Relaxed structures: I4/mcm Mo5Si3(100) on P42/mnm ZnSb2O6(100)

1 cell of Mo5Si3(100) on 1 of ZnSb2O6(100), with [001] along [010]; the film is strained by −3.5% and −4.6% in the plane and +3.1% along its normal. The learned potential PET-MAD placed the film on the substrate, for up to three pairs of terminations. DFT then relaxed up to 6 Å on each side of the interface, with the rest of the substrate held and the rest of the film rigid, and the same atoms of each slab alone.

The interface (30 Mo, 48 O, 16 Sb, 18 Si and 8 Zn atoms), relaxed in r2SCAN+rVV10:
120
Lattice="4.6675 0 0 0 9.299 0 0 0 48" pbc="T T F"
O 2.943 2.947 7.035
O 2.948 6.352 7.036
O 3.112 0 7.197
Zn 2.572 4.65 7.874
Sb 2.387 1.566 8.184
Sb 2.388 7.731 8.184
O 1.287 0 8.899
O 1.242 3.003 8.978
O 1.242 6.295 8.976
O 3.666 1.577 9.649
O 3.711 4.65 9.602
O 3.665 7.724 9.649
Zn 0.031 0.002 10.537
Sb 4.65 3.098 10.483
Sb 4.65 6.203 10.482
O 0.945 1.612 11.405
O 0.886 4.651 11.354
O 0.945 7.689 11.405
O 3.271 3.051 11.917
O 3.272 6.248 11.918
O 3.228 0.001 11.96
Sb 2.334 1.559 12.835
Zn 2.334 4.65 12.835
Sb 2.334 7.74 12.835
O 1.449 0 13.72
O 1.404 3.04 13.765
O 1.404 6.259 13.765
O 3.737 1.609 14.239
O 3.737 7.689 14.239
O 3.783 4.65 14.284
Zn 0 0 15.169
Sb 0 3.091 15.169
Sb 0 6.208 15.169
O 0.93 1.609 16.099
O 0.885 4.65 16.053
O 0.93 7.689 16.099
O 3.218 0 16.618
O 3.264 3.04 16.573
O 3.264 6.259 16.573
Sb 2.334 1.559 17.502
Zn 2.334 4.65 17.502
Sb 2.334 7.74 17.502
O 1.449 0 18.387
O 1.404 3.04 18.433
O 1.404 6.259 18.433
O 3.737 1.609 18.906
O 3.737 7.689 18.906
O 3.783 4.65 18.952
Zn 0 0 19.836
Sb 0 3.091 19.836
Sb 0 6.208 19.836
O 0.885 4.65 20.738
O 0.914 1.619 20.801
O 0.899 7.713 20.757
O 3.246 6.234 21.218
O 3.185 0.028 21.259
O 3.269 3.069 21.262
Sb 2.309 7.738 22.117
Sb 2.353 1.583 22.175
Zn 2.389 4.658 22.252
O 1.463 0.017 23.098
O 1.406 6.277 23.081
O 1.439 3.03 23.152
O 3.695 7.687 23.454
O 3.691 1.646 23.652
O 3.896 4.567 23.838
Zn 4.469 9.268 24.152
Sb 0.076 6.235 24.587
Sb 0.212 3.073 24.699
O 1.371 4.768 25.343
O 4.534 9.075 26.119
O 2.155 7.44 26.182
Mo 4.572 1.515 27.119
Mo 2.123 5.654 27.113
Si 3.366 3.595 27.627
Mo 3.385 8.187 27.694
Mo 1.045 8.25 27.71
Si 1.049 3.561 27.809
Mo 2.227 1.476 28.565
Mo 4.526 5.687 28.588
Si 4.535 0.473 29.47
Si 2.203 6.701 29.476
Mo 4.531 2.864 29.97
Mo 2.223 4.317 29.981
Mo 4.544 7.524 30.493
Mo 2.217 8.965 30.484
Si 2.205 2.037 31.076
Si 4.55 5.148 31.084
Mo 4.546 1.04 31.949
Mo 2.213 6.152 31.95
Mo 1.044 3.595 32.753
Mo 3.379 3.594 32.751
Si 1.045 8.245 32.751
Si 3.378 8.245 32.752
Mo 2.212 1.035 33.538
Mo 4.544 6.156 33.535
Si 4.546 2.007 34.405
Si 2.21 5.183 34.406
Mo 2.21 7.551 34.979
Mo 4.548 8.936 34.984
Mo 2.214 2.901 35.487
Mo 4.543 4.289 35.485
Si 2.213 0.525 36.037
Si 4.543 6.666 36.036
Mo 4.547 1.501 36.924
Mo 2.212 5.691 36.928
Si 1.044 3.596 37.679
Si 3.378 3.598 37.681
Mo 1.045 8.245 37.692
Mo 3.378 8.245 37.693
Mo 2.214 1.508 38.462
Mo 4.548 5.685 38.459
Si 4.548 0.497 39.403
Si 2.214 6.695 39.408
Mo 4.547 2.889 39.836
Mo 2.213 4.301 39.84
Mo 4.545 7.477 40.282
Mo 2.215 9.015 40.282
Si 2.212 2.09 41.007
Si 4.549 5.101 40.999

The strained slab of I4/mcm Mo5Si3(100) alone (30 Mo and 18 Si atoms), relaxed in r2SCAN+rVV10:
48
Lattice="4.6675 0 0 0 9.299 0 0 0 26.88" pbc="T T F"
Mo 4.534 1.433 6.544
Mo 2.2 5.779 6.544
Si 1.031 3.607 6.804
Si 3.364 3.605 6.804
Mo 1.028 8.253 7.167
Mo 3.362 8.257 7.174
Mo 2.198 1.484 7.8
Mo 4.532 5.728 7.801
Si 4.534 0.496 8.824
Si 2.195 6.715 8.824
Mo 4.531 2.94 9.17
Mo 2.197 4.272 9.171
Mo 4.53 7.509 9.837
Mo 2.197 9.002 9.837
Si 2.196 2.061 10.359
Si 4.531 5.151 10.358
Mo 4.531 1.069 11.228
Mo 2.197 6.143 11.229
Mo 1.03 3.606 12.039
Mo 3.364 3.605 12.037
Si 1.031 8.257 12.036
Si 3.363 8.256 12.037
Mo 2.198 1.046 12.824
Mo 4.529 6.167 12.82
Si 4.532 2.018 13.69
Si 2.195 5.194 13.691
Mo 2.195 7.562 14.265
Mo 4.533 8.948 14.269
Mo 2.2 2.912 14.772
Mo 4.528 4.3 14.77
Si 2.198 0.536 15.323
Si 4.529 6.677 15.322
Mo 4.532 1.512 16.21
Mo 2.197 5.703 16.213
Si 1.03 3.608 16.965
Si 3.364 3.609 16.966
Mo 1.031 8.256 16.978
Mo 3.364 8.256 16.978
Mo 2.199 1.519 17.747
Mo 4.533 5.696 17.744
Si 4.534 0.509 18.689
Si 2.2 6.706 18.693
Mo 4.532 2.9 19.122
Mo 2.198 4.312 19.126
Mo 4.531 7.488 19.567
Mo 2.2 9.026 19.568
Si 2.197 2.101 20.292
Si 4.535 5.112 20.285

The interface (30 Mo, 48 O, 16 Sb, 18 Si and 8 Zn atoms), relaxed in r2SCAN+rVV10:
120
Lattice="4.6675 0 0 0 9.299 0 0 0 48" pbc="T T F"
O 2.943 2.947 7.302
O 2.948 6.352 7.303
O 3.112 0 7.464
Zn 2.572 4.65 8.141
Sb 2.387 1.566 8.451
Sb 2.388 7.731 8.451
O 1.287 0 9.166
O 1.242 3.003 9.245
O 1.242 6.295 9.243
O 3.666 1.577 9.915
O 3.711 4.65 9.869
O 3.665 7.724 9.916
Sb 4.65 6.203 10.749
Zn 0.031 0.002 10.803
Sb 4.65 3.098 10.75
O 0.886 4.651 11.621
O 0.945 1.612 11.672
O 0.945 7.689 11.672
O 3.228 0.001 12.227
O 3.271 3.051 12.184
O 3.272 6.248 12.185
Sb 2.334 1.559 13.102
Zn 2.334 4.65 13.102
Sb 2.334 7.74 13.102
O 1.449 0 13.987
O 1.404 3.04 14.032
O 1.404 6.259 14.032
O 3.737 1.609 14.506
O 3.737 7.689 14.506
O 3.783 4.65 14.551
Zn 0 0 15.436
Sb 0 3.091 15.436
Sb 0 6.208 15.436
O 0.885 4.65 16.32
O 0.93 1.609 16.366
O 0.93 7.689 16.366
O 3.264 3.04 16.84
O 3.264 6.259 16.84
O 3.218 0 16.885
Sb 2.334 1.559 17.77
Zn 2.334 4.65 17.77
Sb 2.334 7.74 17.77
O 1.449 0 18.654
O 1.404 3.04 18.7
O 1.404 6.259 18.7
O 3.737 1.609 19.173
O 3.783 4.65 19.219
O 3.737 7.689 19.173
Zn 0 0 20.103
Sb 0 3.091 20.103
Sb 0 6.208 20.103
O 0.92 1.585 21.003
O 0.893 4.651 20.991
O 0.924 7.682 21.051
O 3.288 3.036 21.504
O 3.196 9.263 21.543
O 3.274 6.257 21.556
Sb 2.331 1.538 22.367
Zn 2.349 4.664 22.475
Sb 2.313 7.725 22.479
O 1.428 0.016 23.346
O 1.439 3.014 23.283
O 1.391 6.291 23.454
O 3.669 1.56 23.825
O 3.902 4.602 23.898
O 3.739 7.76 23.895
Zn 4.595 0.017 24.703
Sb 0.032 2.999 24.716
Sb 4.637 6.245 24.934
O 1.792 5.143 25.854
O 1.29 7.555 26.06
O 3.106 2.986 26.587
Si 0.375 0.888 26.931
Si 1.858 3.997 27.02
Mo 2.472 6.51 27.357
Mo 0.025 7.78 27.678
Mo 2.416 1.666 28.183
Mo 4.66 3.018 28.212
Si 0.017 5.42 28.57
Si 2.396 8.617 28.65
Mo 0.042 0.305 29.422
Mo 2.344 4.479 29.474
Si 1.212 2.38 30.339
Si 3.525 2.39 30.343
Mo 1.191 7.005 30.26
Mo 3.529 7.002 30.28
Mo 2.368 0.277 31.102
Mo 0.019 4.474 31.119
Si 2.355 5.436 31.948
Si 0.035 8.591 31.94
Mo 0.028 1.671 32.542
Mo 2.366 3.057 32.546
Mo 0.032 6.321 33.05
Mo 2.361 7.708 33.047
Si 2.361 0.777 33.626
Si 0.031 3.952 33.625
Mo 2.364 4.927 34.491
Mo 0.029 9.102 34.495
Mo 1.196 2.364 35.28
Mo 3.53 2.364 35.278
Si 1.197 7.015 35.278
Si 3.53 7.015 35.279
Mo 0.03 4.915 36.019
Mo 2.364 9.115 36.021
Si 0.031 0.799 36.958
Si 2.364 3.931 36.957
Mo 2.364 6.3 37.457
Mo 0.032 7.73 37.458
Mo 2.369 1.716 38.095
Mo 0.033 3.014 38.096
Si 0.03 5.434 38.436
Si 2.366 8.596 38.437
Mo 0.034 0.271 39.494
Mo 2.365 4.454 39.493
Mo 1.196 7.021 40.047
Mo 3.529 7.006 40.05
Si 1.199 2.355 40.465
Si 3.534 2.369 40.465
Mo 2.381 0.169 40.727
Mo 0.049 4.557 40.725

The strained slab of I4/mcm Mo5Si3(100) alone (30 Mo and 18 Si atoms), relaxed in r2SCAN+rVV10:
48
Lattice="4.6675 0 0 0 9.299 0 0 0 26.88" pbc="T T F"
Si 4.653 0.911 6.528
Si 2.318 3.781 6.529
Mo 2.319 6.145 7.253
Mo 4.652 7.847 7.254
Mo 2.318 1.587 7.712
Mo 4.652 3.106 7.711
Si 4.652 5.497 8.169
Si 2.318 8.495 8.169
Mo 4.652 0.261 9.052
Mo 2.318 4.433 9.053
Si 1.151 2.347 9.87
Si 3.485 2.347 9.87
Mo 1.151 6.996 9.908
Mo 3.485 6.996 9.909
Mo 2.317 0.266 10.651
Mo 4.652 4.428 10.652
Si 2.319 5.408 11.535
Si 4.651 8.583 11.537
Mo 4.65 1.653 12.107
Mo 2.32 3.038 12.111
Mo 4.654 6.302 12.614
Mo 2.315 7.69 12.612
Si 2.315 0.758 13.19
Si 4.653 3.933 13.189
Mo 2.318 4.909 14.055
Mo 4.651 9.084 14.06
Mo 1.15 2.346 14.845
Mo 3.485 2.346 14.842
Si 1.151 6.997 14.842
Si 3.484 6.997 14.843
Mo 4.652 4.896 15.584
Mo 2.318 9.097 15.586
Si 4.653 0.781 16.522
Si 2.319 3.912 16.521
Mo 2.318 6.281 17.021
Mo 4.654 7.712 17.022
Mo 2.323 1.697 17.659
Mo 4.655 2.995 17.66
Si 4.652 5.415 18
Si 2.32 8.578 18.001
Mo 4.656 0.253 19.058
Mo 2.319 4.435 19.058
Mo 1.15 7.002 19.611
Mo 3.483 6.988 19.615
Si 1.154 2.337 20.029
Si 3.488 2.351 20.029
Mo 2.336 0.151 20.292
Mo 0.003 4.538 20.289

The interface (30 Mo, 48 O, 16 Sb, 18 Si and 8 Zn atoms), relaxed in r2SCAN+rVV10:
120
Lattice="4.6675 0 0 0 9.299 0 0 0 48" pbc="T T F"
O 2.943 2.947 6.76
O 2.948 6.352 6.762
O 3.112 0 6.923
Zn 2.572 4.65 7.599
Sb 2.387 1.566 7.91
Sb 2.388 7.731 7.909
O 1.287 0 8.625
O 1.242 3.003 8.703
O 1.242 6.295 8.701
O 3.711 4.65 9.328
O 3.666 1.577 9.374
O 3.665 7.724 9.374
Sb 4.65 3.098 10.209
Sb 4.65 6.203 10.208
Zn 0.031 0.002 10.262
O 0.945 1.612 11.131
O 0.886 4.651 11.08
O 0.945 7.689 11.13
O 3.271 3.051 11.642
O 3.272 6.248 11.644
O 3.228 0.001 11.686
Sb 2.334 1.559 12.56
Zn 2.334 4.65 12.56
Sb 2.334 7.74 12.56
O 1.449 0 13.445
O 1.404 3.04 13.49
O 1.404 6.259 13.49
O 3.737 1.609 13.964
O 3.783 4.65 14.009
O 3.737 7.689 13.964
Zn 0 0 14.894
Sb 0 3.091 14.894
Sb 0 6.208 14.894
O 0.93 1.609 15.824
O 0.885 4.65 15.779
O 0.93 7.689 15.824
O 3.218 0 16.343
O 3.264 3.04 16.298
O 3.264 6.259 16.298
Sb 2.334 1.559 17.228
Zn 2.334 4.65 17.228
Sb 2.334 7.74 17.228
O 1.449 0 18.112
O 1.404 3.04 18.158
O 1.404 6.259 18.158
O 3.737 1.609 18.632
O 3.737 7.689 18.632
O 3.783 4.65 18.677
Zn 0 0 19.562
Sb 0 3.091 19.562
Sb 0 6.208 19.562
O 0.903 4.66 20.433
O 0.926 1.566 20.466
O 0.9 7.692 20.548
O 3.287 3.006 20.969
O 3.266 6.306 21.004
O 3.192 9.287 21.007
Sb 2.31 1.538 21.869
Zn 2.329 4.659 21.882
Sb 2.326 7.763 21.925
O 1.346 3.019 22.677
O 1.415 6.332 22.933
O 1.492 9.298 22.948
O 4.012 4.723 23.009
O 3.569 1.56 23.392
O 3.604 7.86 23.536
Sb 4.526 3.116 24.006
Sb 4.619 6.34 24.265
Zn 2.374 9.065 24.828
O 2.596 4.001 24.981
O 1.335 7.437 25.577
O 2.533 1.33 26.175
Mo 1.305 3.378 26.321
Mo 3.777 4.771 26.397
Si 1.374 6.288 26.936
Si 3.719 2.163 27.181
Mo 1.353 1.502 28.112
Mo 3.668 6.565 28.159
Si 0.169 8.696 28.641
Mo 2.53 4.051 28.837
Si 2.509 8.683 28.769
Mo 0.213 4.058 28.874
Mo 3.691 1.475 29.65
Mo 1.329 6.615 29.665
Si 1.349 2.49 30.531
Si 3.664 5.611 30.547
Mo 1.332 0.117 31.045
Mo 3.689 7.993 31.046
Mo 3.676 3.328 31.597
Mo 1.344 4.78 31.588
Si 3.678 0.953 32.169
Si 1.348 7.152 32.174
Mo 1.346 1.963 33.038
Mo 3.679 6.138 33.043
Si 0.18 4.051 33.825
Si 2.512 4.051 33.826
Mo 0.178 8.699 33.827
Mo 2.513 8.699 33.825
Mo 3.678 1.962 34.609
Mo 1.347 6.139 34.612
Si 1.344 0.989 35.48
Si 3.681 7.111 35.479
Mo 1.346 3.342 36.03
Mo 3.682 4.758 36.032
Mo 3.678 0.057 36.599
Mo 1.349 8.043 36.602
Si 3.679 2.468 37.074
Si 1.347 5.634 37.074
Mo 1.346 1.485 37.995
Mo 3.681 6.62 37.995
Mo 0.181 4.05 38.748
Mo 2.514 4.052 38.749
Si 0.179 8.7 38.964
Si 2.512 8.702 38.969
Mo 3.683 1.54 39.463
Mo 1.349 6.563 39.464
Si 1.352 2.301 40.497
Si 3.685 5.799 40.501
Mo 3.682 3.388 41.177
Mo 1.348 4.707 41.174

The strained slab of I4/mcm Mo5Si3(100) alone (30 Mo and 18 Si atoms), relaxed in r2SCAN+rVV10:
48
Lattice="4.6675 0 0 0 9.299 0 0 0 28" pbc="T T F"
Mo 1.403 3.547 6.628
Mo 3.737 4.985 6.63
Si 3.737 2.462 7.242
Si 1.403 6.07 7.242
Mo 1.403 1.768 8.344
Mo 3.737 6.764 8.345
Si 0.236 8.916 8.822
Si 2.57 8.916 8.822
Mo 0.236 4.266 9.034
Mo 2.57 4.266 9.034
Mo 3.737 1.692 9.802
Mo 1.403 6.84 9.802
Si 1.403 2.71 10.726
Si 3.737 5.822 10.727
Mo 1.403 0.309 11.195
Mo 3.736 8.223 11.195
Mo 3.737 3.537 11.771
Mo 1.403 4.995 11.77
Si 3.737 1.169 12.337
Si 1.402 7.362 12.338
Mo 1.404 2.178 13.211
Mo 3.736 6.354 13.215
Si 0.237 4.266 13.998
Si 2.569 4.266 13.999
Mo 0.235 8.915 14
Mo 2.57 8.914 13.998
Mo 3.736 2.177 14.782
Mo 1.404 6.355 14.785
Si 1.401 1.204 15.652
Si 3.738 7.327 15.652
Mo 1.404 3.558 16.202
Mo 3.739 4.974 16.204
Mo 3.736 0.272 16.771
Mo 1.406 8.259 16.775
Si 3.737 2.683 17.246
Si 1.405 5.849 17.247
Mo 1.403 1.7 18.168
Mo 3.738 6.836 18.168
Mo 0.238 4.266 18.921
Mo 2.571 4.267 18.922
Si 0.236 8.916 19.137
Si 2.569 8.918 19.142
Mo 3.74 1.755 19.636
Mo 1.406 6.779 19.636
Si 1.409 2.516 20.669
Si 3.743 6.014 20.673
Mo 3.739 3.604 21.35
Mo 1.405 4.923 21.347
